Relaxed structures from a DFT study of O at the coincidence interface of Mo(110) with Ta-terminated WC-type TaN(0001)

They can include metastable forms and reference structures, such as a clean host or a free molecule. Learned potentials proposed many of the starting structures, and made any amorphous part.

A periodic cell (Mo90N42OTa56), relaxed in r2SCAN with the first 43 atoms held:
189
Lattice="0 7.7175 0 -13.6428 0 0 -0.8689 -1.413 24.5561" pbc="T T T"
Mo -1.758 2.197 0.004
N -2.921 0.584 20.647
N -0.978 2.755 20.648
N -3.889 3.339 20.65
N -1.952 5.534 20.647
N -7.773 -1.166 20.66
N -10.701 -0.664 20.681
N -13.643 -0.034 20.654
N -5.828 1.098 20.654
N -8.746 1.564 20.668
N -11.68 2.104 20.679
N -6.8 3.826 20.656
N -9.723 4.302 20.677
N -12.662 4.89 20.669
N -4.857 6.083 20.653
Ta -3.247 -0.994 22.13
Ta -6.16 -0.54 22.134
Ta -9.056 -0.163 22.14
Ta -11.999 0.39 22.127
Ta -1.297 1.133 22.113
Ta -4.219 1.757 22.135
Ta -7.124 2.152 22.134
Ta -10.029 2.562 22.143
Ta -12.984 3.204 22.12
Ta -2.275 3.939 22.121
Ta -5.192 4.478 22.135
Ta -8.088 4.849 22.136
Ta -11.01 5.319 22.138
Ta -13.963 6.031 22.116
Mo -5.319 0.777 24.472
Mo -13.533 0.854 24.507
Mo -8.064 0.914 24.455
Mo -10.793 0.975 24.521
Mo -3.522 3.332 24.538
Mo -14.448 3.413 24.513
Mo -6.231 3.389 24.458
Mo -11.696 3.512 24.545
Mo -8.98 3.528 24.464
Mo -4.416 5.9 24.501
Mo -12.614 6.034 24.532
Mo -7.147 6.01 24.453
Mo -1.721 5.962 24.546
Mo -9.89 6.125 24.488
Mo -8.09 0.983 2.139
Mo -5.374 0.955 2.131
Mo -6.279 3.539 2.126
Mo -7.185 6.122 2.129
Mo -4.47 6.091 2.147
Mo -2.648 0.937 2.175
Mo -13.553 0.954 2.21
Mo -10.826 0.986 2.176
Mo -3.562 3.513 2.16
Mo -0.819 3.517 2.197
Mo -11.74 3.552 2.193
Mo -8.998 3.559 2.151
Mo -12.649 6.112 2.21
Mo -9.91 6.134 2.164
Mo -1.733 6.082 2.183
Mo -12.634 2.226 4.4
Mo -9.899 2.233 4.385
Mo -7.178 2.23 4.371
Mo -4.46 2.219 4.375
Mo -1.733 2.22 4.394
Mo -13.548 4.799 4.401
Mo -10.806 4.802 4.393
Mo -8.083 4.806 4.374
Mo -5.367 4.796 4.368
Mo -2.642 4.789 4.388
Mo -11.716 7.372 4.398
Mo -8.993 7.379 4.38
Mo -6.273 7.369 4.37
Mo -3.548 7.359 4.38
Mo -0.82 7.37 4.403
Mo -13.537 0.912 6.613
Mo -10.804 0.914 6.617
Mo -8.069 0.911 6.613
Mo -5.345 0.897 6.611
Mo -2.633 0.907 6.615
Mo -11.71 3.488 6.615
Mo -8.978 3.49 6.616
Mo -6.259 3.482 6.619
Mo -3.54 3.474 6.613
Mo -0.81 3.486 6.616
Mo -4.448 6.048 6.617
Mo -12.622 6.058 6.62
Mo -9.89 6.064 6.62
Mo -7.164 6.06 6.617
Mo -1.725 6.056 6.614
Mo -11.715 -0.388 8.832
Mo -3.531 -0.42 8.841
Mo -0.792 -0.404 8.817
Mo -7.119 2.147 8.817
Mo -12.624 2.187 8.826
Mo -9.867 2.176 8.817
Mo -4.438 2.157 8.848
Mo -1.704 2.159 8.824
Mo -2.621 4.729 8.834
Mo -13.539 4.756 8.802
Mo -10.793 4.766 8.836
Mo -8.059 4.758 8.848
Mo -8.966 -0.386 8.858
Mo -6.246 -0.407 8.864
Mo -5.34 4.727 8.853
Mo -8.852 3.387 10.911
Mo -2.629 0.787 11.025
Mo -10.791 0.947 11.035
Mo -11.757 3.44 10.986
Mo -0.811 3.418 11.05
Mo -1.731 5.962 11.033
Mo -13.534 0.849 11.083
Mo -5.321 0.787 11.101
Mo -8.056 0.896 11.098
Mo -3.52 3.335 11.05
Mo -6.227 3.404 11.11
Mo -4.422 5.915 11.083
Mo -12.631 6.014 11.07
Mo -7.137 6.013 11.107
Mo -9.902 6.145 11.08
O -9.806 4.373 12.395
Ta -6.186 -0.524 13.448
Ta -7.144 2.168 13.444
Ta -9.079 -0.107 13.452
Ta -12.035 0.479 13.471
Ta -1.334 1.193 13.474
Ta -4.247 1.787 13.45
Ta -10.076 2.636 13.488
Ta -13.031 3.288 13.474
Ta -2.302 3.99 13.466
Ta -5.212 4.495 13.452
Ta -8.125 4.881 13.479
Ta -11.104 5.44 13.55
Ta -14.004 6.107 13.484
Ta -3.277 6.761 13.458
N -10.741 -0.612 14.938
N -13.669 0.021 14.945
N -2.943 0.618 14.943
N -5.854 1.123 14.929
N -8.787 1.596 14.921
N -11.698 2.157 14.927
N -0.998 2.8 14.946
N -3.909 3.368 14.939
N -6.827 3.857 14.929
N -1.974 5.573 14.946
N -4.878 6.108 14.935
N -7.796 6.571 14.929
N -9.763 4.352 14.977
N -12.697 4.956 14.952
Ta -6.18 -0.55 16.35
Ta -7.157 2.19 16.349
Ta -9.104 -0.045 16.355
Ta -12.03 0.521 16.362
Ta -1.312 1.121 16.358
Ta -4.235 1.68 16.351
Ta -10.08 2.706 16.369
Ta -13.003 3.293 16.361
Ta -2.287 3.885 16.357
Ta -5.208 4.425 16.351
Ta -8.128 4.929 16.364
Ta -11.057 5.472 16.384
Ta -13.984 6.068 16.364
Ta -3.263 6.645 16.353
N -10.72 -0.596 17.809
N -13.648 -0.011 17.801
N -2.93 0.569 17.795
N -5.849 1.098 17.792
N -8.77 1.607 17.801
N -11.697 2.165 17.807
N -0.979 2.759 17.799
N -3.903 3.323 17.794
N -6.82 3.838 17.797
N -9.745 4.358 17.811
N -12.676 4.932 17.81
N -1.956 5.525 17.798
N -4.876 6.072 17.794
N -7.795 6.582 17.8
Ta -3.25 -1.09 19.237
Ta -6.168 -0.565 19.239
Ta -9.09 -0.062 19.247
Ta -12.016 0.495 19.247
Ta -1.301 1.098 19.236
Ta -4.223 1.664 19.237
Ta -7.141 2.173 19.24
Ta -12.992 3.267 19.244
Ta -2.276 3.866 19.236
Ta -5.195 4.411 19.238
Ta -8.115 4.912 19.246
Ta -13.969 6.043 19.241
Ta -10.066 2.687 19.252
Ta -11.042 5.446 19.254

A periodic cell (Mo90N42OTa56), relaxed in r2SCAN with the first 43 atoms held:
189
Lattice="0 7.7175 0 -13.6428 0 0 -0.8689 -1.413 24.5561" pbc="T T T"
Mo -1.758 2.197 0.004
N -2.921 0.584 20.647
N -0.978 2.755 20.648
N -3.889 3.339 20.65
N -1.952 5.534 20.647
N -7.773 -1.166 20.66
N -10.701 -0.664 20.681
N -13.643 -0.034 20.654
N -5.828 1.098 20.654
N -8.746 1.564 20.668
N -11.68 2.104 20.679
N -6.8 3.826 20.656
N -9.723 4.302 20.677
N -12.662 4.89 20.669
N -4.857 6.083 20.653
Ta -3.247 -0.994 22.13
Ta -6.16 -0.54 22.134
Ta -9.056 -0.163 22.14
Ta -11.999 0.39 22.127
Ta -1.297 1.133 22.113
Ta -4.219 1.757 22.135
Ta -7.124 2.152 22.134
Ta -10.029 2.562 22.143
Ta -12.984 3.204 22.12
Ta -2.275 3.939 22.121
Ta -5.192 4.478 22.135
Ta -8.088 4.849 22.136
Ta -11.01 5.319 22.138
Ta -13.963 6.031 22.116
Mo -5.319 0.777 24.472
Mo -13.533 0.854 24.507
Mo -8.064 0.914 24.455
Mo -10.793 0.975 24.521
Mo -3.522 3.332 24.538
Mo -14.448 3.413 24.513
Mo -6.231 3.389 24.458
Mo -11.696 3.512 24.545
Mo -8.98 3.528 24.464
Mo -4.416 5.9 24.501
Mo -12.614 6.034 24.532
Mo -7.147 6.01 24.453
Mo -1.721 5.962 24.546
Mo -9.89 6.125 24.488
Mo -8.102 1.013 2.144
Mo -5.387 0.985 2.137
Mo -6.293 3.568 2.131
Mo -4.481 6.121 2.15
Mo -7.197 6.151 2.135
Mo -13.564 0.987 2.215
Mo -10.836 1.018 2.181
Mo -2.661 0.968 2.179
Mo -3.573 3.543 2.167
Mo -0.829 3.549 2.202
Mo -11.749 3.583 2.199
Mo -9.008 3.59 2.158
Mo -12.657 6.144 2.214
Mo -1.743 6.115 2.188
Mo -9.921 6.164 2.167
Mo -12.654 2.283 4.406
Mo -9.921 2.291 4.397
Mo -7.206 2.29 4.383
Mo -4.487 2.276 4.383
Mo -1.757 2.278 4.403
Mo -2.667 4.846 4.394
Mo -13.571 4.855 4.408
Mo -10.828 4.86 4.403
Mo -8.111 4.865 4.385
Mo -5.394 4.853 4.38
Mo -11.739 7.43 4.404
Mo -9.015 7.438 4.391
Mo -6.302 7.429 4.379
Mo -3.576 7.419 4.389
Mo -0.842 7.427 4.407
Mo -13.566 1.001 6.625
Mo -10.835 1.009 6.637
Mo -8.115 1.002 6.64
Mo -5.398 0.994 6.628
Mo -2.668 0.998 6.616
Mo -11.738 3.577 6.629
Mo -9.019 3.577 6.642
Mo -6.305 3.566 6.634
Mo -3.581 3.568 6.62
Mo -0.839 3.569 6.624
Mo -12.65 6.146 6.625
Mo -7.207 6.144 6.641
Mo -4.491 6.137 6.621
Mo -1.754 6.145 6.62
Mo -9.927 6.153 6.64
Mo -3.576 -0.301 8.835
Mo -0.839 -0.286 8.816
Mo -12.66 2.304 8.843
Mo -1.754 2.28 8.828
Mo -2.66 4.846 8.829
Mo -13.563 4.861 8.813
Mo -11.742 -0.263 8.855
Mo -9.019 -0.27 8.884
Mo -6.305 -0.297 8.865
Mo -9.925 2.307 8.88
Mo -7.213 2.279 8.883
Mo -4.489 2.259 8.851
Mo -5.39 4.834 8.861
Mo -10.827 4.882 8.865
Mo -8.117 4.867 8.887
Mo -2.666 0.933 11.043
Mo -4.538 6.094 11.031
Mo -1.683 6.141 11.007
Mo -12.645 6.209 11.034
Mo -5.367 0.907 11.099
Mo -13.558 1.026 11.061
Mo -8.105 1.014 11.122
Mo -10.841 1.117 11.092
Mo -6.306 3.492 11.104
Mo -3.575 3.48 11.063
Mo -9.027 3.631 11.121
Mo -0.82 3.559 11.075
Mo -11.738 3.683 11.062
Mo -7.197 6.114 11.123
Mo -9.935 6.248 11.112
O -3.584 5.013 12.611
Ta -3.243 6.873 13.432
Ta -6.171 -0.503 13.457
Ta -9.056 -0.127 13.458
Ta -11.965 0.35 13.455
Ta -1.249 1.084 13.482
Ta -4.238 1.799 13.459
Ta -7.154 2.171 13.464
Ta -10.029 2.58 13.457
Ta -12.93 3.15 13.475
Ta -2.131 3.814 13.486
Ta -5.335 4.46 13.451
Ta -8.12 4.894 13.46
Ta -10.999 5.313 13.451
Ta -13.949 5.97 13.469
N -10.693 -0.666 14.921
N -13.62 -0.065 14.93
N -5.836 1.115 14.941
N -8.749 1.574 14.94
N -11.661 2.085 14.922
N -6.815 3.835 14.949
N -9.724 4.309 14.934
N -12.641 4.864 14.916
N -1.937 5.511 14.929
N -4.872 6.099 14.934
N -7.779 6.568 14.939
N -2.915 0.585 14.953
N -0.948 2.728 14.961
N -3.892 3.332 14.958
Ta -5.188 4.407 16.349
Ta -13.953 6.017 16.349
Ta -3.238 6.609 16.339
Ta -6.161 -0.567 16.351
Ta -9.082 -0.069 16.357
Ta -12.002 0.472 16.353
Ta -1.282 1.074 16.36
Ta -4.214 1.658 16.355
Ta -7.137 2.171 16.36
Ta -10.054 2.678 16.357
Ta -12.972 3.242 16.359
Ta -2.263 3.847 16.355
Ta -8.111 4.91 16.359
Ta -11.029 5.431 16.352
N -10.705 -0.626 17.801
N -13.629 -0.046 17.795
N -2.912 0.544 17.791
N -5.833 1.084 17.798
N -8.756 1.591 17.803
N -11.678 2.134 17.801
N -0.96 2.729 17.797
N -3.887 3.307 17.793
N -6.807 3.826 17.8
N -9.731 4.338 17.803
N -12.655 4.903 17.796
N -1.939 5.499 17.788
N -4.858 6.055 17.79
N -7.781 6.566 17.8
Ta -3.24 -1.102 19.232
Ta -6.16 -0.573 19.239
Ta -9.083 -0.072 19.246
Ta -12.007 0.48 19.243
Ta -1.291 1.083 19.235
Ta -4.214 1.654 19.237
Ta -7.134 2.166 19.242
Ta -10.058 2.676 19.248
Ta -12.981 3.253 19.241
Ta -2.266 3.853 19.234
Ta -5.187 4.403 19.237
Ta -8.108 4.905 19.244
Ta -11.033 5.433 19.246
Ta -13.958 6.027 19.236

A periodic cell (Mo89N42OTa56), relaxed in r2SCAN with the first 43 atoms held:
188
Lattice="0 7.7175 0 -13.6428 0 0 -0.8689 -1.413 24.5561" pbc="T T T"
Mo -1.758 2.197 0.004
N -2.921 0.584 20.647
N -0.978 2.755 20.648
N -3.889 3.339 20.65
N -1.952 5.534 20.647
N -7.773 -1.166 20.66
N -10.701 -0.664 20.681
N -13.643 -0.034 20.654
N -5.828 1.098 20.654
N -8.746 1.564 20.668
N -11.68 2.104 20.679
N -6.8 3.826 20.656
N -9.723 4.302 20.677
N -12.662 4.89 20.669
N -4.857 6.083 20.653
Ta -3.247 -0.994 22.13
Ta -6.16 -0.54 22.134
Ta -9.056 -0.163 22.14
Ta -11.999 0.39 22.127
Ta -1.297 1.133 22.113
Ta -4.219 1.757 22.135
Ta -7.124 2.152 22.134
Ta -10.029 2.562 22.143
Ta -12.984 3.204 22.12
Ta -2.275 3.939 22.121
Ta -5.192 4.478 22.135
Ta -8.088 4.849 22.136
Ta -11.01 5.319 22.138
Ta -13.963 6.031 22.116
Mo -5.319 0.777 24.472
Mo -13.533 0.854 24.507
Mo -8.064 0.914 24.455
Mo -10.793 0.975 24.521
Mo -3.522 3.332 24.538
Mo -14.448 3.413 24.513
Mo -6.231 3.389 24.458
Mo -11.696 3.512 24.545
Mo -8.98 3.528 24.464
Mo -4.416 5.9 24.501
Mo -12.614 6.034 24.532
Mo -7.147 6.01 24.453
Mo -1.721 5.962 24.546
Mo -9.89 6.125 24.488
Mo -8.097 1.018 2.148
Mo -5.383 0.988 2.142
Mo -6.287 3.571 2.134
Mo -7.193 6.155 2.139
Mo -13.558 0.991 2.218
Mo -10.83 1.021 2.186
Mo -2.654 0.972 2.183
Mo -3.568 3.547 2.17
Mo -11.742 3.586 2.202
Mo -9.003 3.594 2.162
Mo -0.824 3.552 2.206
Mo -12.653 6.147 2.218
Mo -4.476 6.125 2.154
Mo -1.737 6.119 2.19
Mo -9.917 6.167 2.171
Mo -12.643 2.291 4.409
Mo -9.911 2.297 4.409
Mo -7.199 2.296 4.393
Mo -4.476 2.282 4.389
Mo -1.746 2.284 4.41
Mo -13.562 4.861 4.409
Mo -10.817 4.867 4.415
Mo -8.099 4.869 4.39
Mo -5.386 4.86 4.387
Mo -2.655 4.852 4.402
Mo -11.727 7.438 4.414
Mo -9.004 7.444 4.398
Mo -6.29 7.435 4.385
Mo -3.567 7.423 4.392
Mo -0.83 7.431 4.416
Mo -13.547 1.012 6.629
Mo -10.815 1.018 6.649
Mo -8.097 1.008 6.644
Mo -5.38 0.996 6.638
Mo -2.653 1.006 6.63
Mo -11.728 3.592 6.633
Mo -6.29 3.571 6.646
Mo -3.564 3.574 6.628
Mo -0.814 3.583 6.636
Mo -4.474 6.143 6.63
Mo -12.632 6.164 6.637
Mo -9.909 6.161 6.646
Mo -1.74 6.155 6.627
Mo -9.008 3.577 6.661
Mo -7.204 6.15 6.654
Mo -0.811 -0.262 8.833
Mo -12.616 2.319 8.839
Mo -1.719 2.282 8.828
Mo -13.56 4.887 8.828
Mo -2.638 4.851 8.835
Mo -11.727 -0.256 8.869
Mo -6.29 -0.295 8.879
Mo -3.552 -0.302 8.851
Mo -9.022 -0.247 8.916
Mo -9.917 2.319 8.894
Mo -7.202 2.281 8.899
Mo -4.473 2.269 8.856
Mo -5.379 4.842 8.864
Mo -10.812 4.896 8.874
Mo -8.093 4.875 8.897
Mo -2.639 0.952 11.024
Mo -3.567 3.485 11.03
Mo -11.703 3.71 11.031
Mo -12.622 6.218 11.025
Mo -5.373 0.895 11.091
Mo -8.118 1.012 11.131
Mo -13.464 1.058 11.076
Mo -6.266 3.498 11.117
Mo -9.007 3.624 11.105
Mo -0.839 3.603 11.077
Mo -4.469 6.044 11.056
Mo -7.195 6.113 11.129
Mo -1.738 6.145 11.074
Mo -9.928 6.286 11.107
O -11.739 1.966 12.24
Ta -7.145 2.19 13.448
Ta -10.064 2.571 13.423
Ta -8.098 4.881 13.447
Ta -11.009 5.338 13.438
Ta -6.163 -0.501 13.455
Ta -9.055 -0.135 13.454
Ta -11.98 0.361 13.462
Ta -1.316 1.085 13.463
Ta -4.226 1.773 13.452
Ta -12.991 3.162 13.5
Ta -2.271 3.906 13.472
Ta -5.2 4.508 13.453
Ta -13.967 5.981 13.47
Ta -3.257 6.709 13.461
N -10.709 -0.672 14.919
N -13.62 -0.06 14.921
N -2.921 0.579 14.939
N -5.831 1.112 14.934
N -8.753 1.591 14.917
N -11.687 2.098 14.932
N -0.979 2.737 14.936
N -3.896 3.342 14.941
N -6.805 3.842 14.932
N -9.726 4.302 14.908
N -12.662 4.865 14.915
N -1.951 5.524 14.94
N -4.862 6.092 14.94
N -7.776 6.57 14.933
Ta -9.087 -0.065 16.347
Ta -1.289 1.077 16.349
Ta -7.138 2.175 16.347
Ta -10.058 2.678 16.344
Ta -8.112 4.911 16.347
Ta -11.035 5.426 16.345
Ta -6.165 -0.566 16.351
Ta -12.007 0.47 16.353
Ta -4.217 1.656 16.351
Ta -12.987 3.246 16.358
Ta -2.27 3.85 16.355
Ta -5.192 4.407 16.351
Ta -13.958 6.019 16.351
Ta -3.242 6.616 16.353
N -10.708 -0.627 17.796
N -13.633 -0.043 17.794
N -2.915 0.548 17.792
N -5.837 1.085 17.794
N -8.759 1.593 17.794
N -11.681 2.136 17.795
N -0.967 2.729 17.795
N -3.891 3.306 17.794
N -6.811 3.826 17.794
N -9.734 4.338 17.795
N -12.658 4.904 17.795
N -1.941 5.501 17.793
N -4.863 6.057 17.794
N -7.785 6.567 17.794
Ta -3.242 -1.101 19.236
Ta -6.162 -0.572 19.238
Ta -9.084 -0.071 19.242
Ta -12.008 0.481 19.241
Ta -1.292 1.084 19.233
Ta -4.216 1.655 19.236
Ta -7.136 2.167 19.238
Ta -10.059 2.677 19.243
Ta -12.983 3.253 19.24
Ta -2.268 3.854 19.235
Ta -5.189 4.403 19.238
Ta -8.11 4.905 19.239
Ta -11.034 5.433 19.243
Ta -13.959 6.028 19.236

A periodic cell (Mo90N42OTa56), relaxed in r2SCAN with the first 43 atoms held:
189
Lattice="0 7.7175 0 -13.6428 0 0 -0.8689 -1.413 24.5561" pbc="T T T"
Mo -1.758 2.197 0.004
N -2.921 0.584 20.647
N -0.978 2.755 20.648
N -3.889 3.339 20.65
N -1.952 5.534 20.647
N -7.773 -1.166 20.66
N -10.701 -0.664 20.681
N -13.643 -0.034 20.654
N -5.828 1.098 20.654
N -8.746 1.564 20.668
N -11.68 2.104 20.679
N -6.8 3.826 20.656
N -9.723 4.302 20.677
N -12.662 4.89 20.669
N -4.857 6.083 20.653
Ta -3.247 -0.994 22.13
Ta -6.16 -0.54 22.134
Ta -9.056 -0.163 22.14
Ta -11.999 0.39 22.127
Ta -1.297 1.133 22.113
Ta -4.219 1.757 22.135
Ta -7.124 2.152 22.134
Ta -10.029 2.562 22.143
Ta -12.984 3.204 22.12
Ta -2.275 3.939 22.121
Ta -5.192 4.478 22.135
Ta -8.088 4.849 22.136
Ta -11.01 5.319 22.138
Ta -13.963 6.031 22.116
Mo -5.319 0.777 24.472
Mo -13.533 0.854 24.507
Mo -8.064 0.914 24.455
Mo -10.793 0.975 24.521
Mo -3.522 3.332 24.538
Mo -14.448 3.413 24.513
Mo -6.231 3.389 24.458
Mo -11.696 3.512 24.545
Mo -8.98 3.528 24.464
Mo -4.416 5.9 24.501
Mo -12.614 6.034 24.532
Mo -7.147 6.01 24.453
Mo -1.721 5.962 24.546
Mo -9.89 6.125 24.488
Mo -8.107 1.024 2.144
Mo -5.39 0.995 2.135
Mo -6.296 3.579 2.131
Mo -7.202 6.162 2.134
Mo -13.566 0.998 2.214
Mo -10.84 1.029 2.18
Mo -2.663 0.979 2.178
Mo -11.754 3.595 2.199
Mo -9.013 3.6 2.156
Mo -3.576 3.554 2.166
Mo -0.833 3.56 2.201
Mo -4.484 6.132 2.15
Mo -1.746 6.125 2.188
Mo -12.662 6.157 2.215
Mo -9.924 6.175 2.168
Mo -12.662 2.306 4.405
Mo -9.93 2.313 4.397
Mo -7.215 2.31 4.379
Mo -4.493 2.298 4.381
Mo -1.762 2.3 4.404
Mo -13.579 4.877 4.408
Mo -10.836 4.882 4.402
Mo -8.119 4.887 4.385
Mo -5.403 4.874 4.378
Mo -2.674 4.868 4.396
Mo -3.584 7.439 4.385
Mo -0.851 7.448 4.408
Mo -11.747 7.451 4.405
Mo -9.025 7.46 4.389
Mo -6.309 7.451 4.377
Mo -13.574 1.03 6.623
Mo -10.849 1.042 6.638
Mo -8.127 1.034 6.639
Mo -5.41 1.027 6.621
Mo -2.679 1.032 6.617
Mo -11.756 3.611 6.634
Mo -9.036 3.611 6.639
Mo -6.317 3.602 6.628
Mo -3.589 3.604 6.614
Mo -0.849 3.605 6.625
Mo -12.66 6.178 6.626
Mo -9.94 6.184 6.641
Mo -7.223 6.174 6.633
Mo -4.501 6.173 6.62
Mo -1.766 6.174 6.624
Mo -3.587 -0.256 8.833
Mo -0.847 -0.252 8.806
Mo -12.674 2.347 8.848
Mo -4.504 2.319 8.832
Mo -1.764 2.32 8.818
Mo -13.591 4.911 8.834
Mo -2.678 4.891 8.837
Mo -6.317 -0.259 8.863
Mo -11.755 -0.222 8.859
Mo -9.039 -0.229 8.883
Mo -9.943 2.348 8.878
Mo -7.232 2.33 8.862
Mo -10.849 4.922 8.871
Mo -8.134 4.904 8.883
Mo -5.413 4.883 8.858
Mo -5.48 1.029 11.023
Mo -2.624 1.033 10.992
Mo -13.577 1.079 11.044
Mo -3.593 3.547 11.037
Mo -12.66 6.279 11.046
Mo -8.13 1.052 11.123
Mo -10.862 1.166 11.097
Mo -6.293 3.557 11.107
Mo -0.85 3.624 11.081
Mo -11.763 3.734 11.072
Mo -9.036 3.667 11.12
Mo -7.23 6.144 11.11
Mo -4.499 6.116 11.077
Mo -1.761 6.171 11.078
Mo -9.955 6.278 11.114
O -4.531 0.006 12.608
Ta -4.194 1.879 13.423
Ta -6.287 -0.545 13.451
Ta -9.077 -0.118 13.458
Ta -11.965 0.339 13.455
Ta -1.271 1.035 13.471
Ta -7.129 2.201 13.456
Ta -10.016 2.585 13.455
Ta -12.936 3.111 13.465
Ta -2.216 3.85 13.486
Ta -5.194 4.523 13.456
Ta -8.11 4.875 13.462
Ta -10.99 5.304 13.455
Ta -13.891 5.925 13.48
Ta -3.074 6.568 13.495
N -10.688 -0.675 14.929
N -13.609 -0.092 14.924
N -2.898 0.543 14.933
N -5.834 1.109 14.932
N -8.742 1.575 14.936
N -11.659 2.076 14.919
N -0.945 2.698 14.94
N -3.878 3.324 14.947
N -6.798 3.839 14.938
N -9.713 4.302 14.935
N -12.628 4.836 14.924
N -7.777 6.559 14.946
N -1.91 5.483 14.97
N -4.854 6.067 14.955
Ta -6.153 -0.575 16.349
Ta -4.205 1.635 16.339
Ta -9.077 -0.074 16.358
Ta -11.995 0.461 16.352
Ta -1.277 1.055 16.351
Ta -7.126 2.166 16.351
Ta -10.047 2.669 16.355
Ta -12.968 3.225 16.356
Ta -2.25 3.826 16.363
Ta -5.18 4.396 16.354
Ta -8.102 4.904 16.359
Ta -11.02 5.42 16.356
Ta -13.938 5.998 16.361
Ta -3.23 6.595 16.358
N -10.699 -0.633 17.801
N -13.624 -0.055 17.795
N -2.909 0.535 17.789
N -5.826 1.076 17.79
N -8.75 1.586 17.801
N -11.673 2.126 17.8
N -0.955 2.715 17.796
N -3.881 3.292 17.792
N -6.801 3.82 17.798
N -9.725 4.332 17.803
N -12.647 4.891 17.8
N -1.929 5.486 17.799
N -4.856 6.05 17.794
N -7.776 6.562 17.801
Ta -3.238 -1.107 19.236
Ta -6.158 -0.576 19.238
Ta -9.08 -0.074 19.246
Ta -12.004 0.476 19.243
Ta -1.288 1.077 19.234
Ta -4.212 1.649 19.233
Ta -7.131 2.163 19.24
Ta -10.054 2.673 19.248
Ta -12.978 3.247 19.242
Ta -2.263 3.846 19.237
Ta -5.185 4.398 19.238
Ta -8.105 4.901 19.244
Ta -11.029 5.429 19.248
Ta -13.954 6.022 19.24
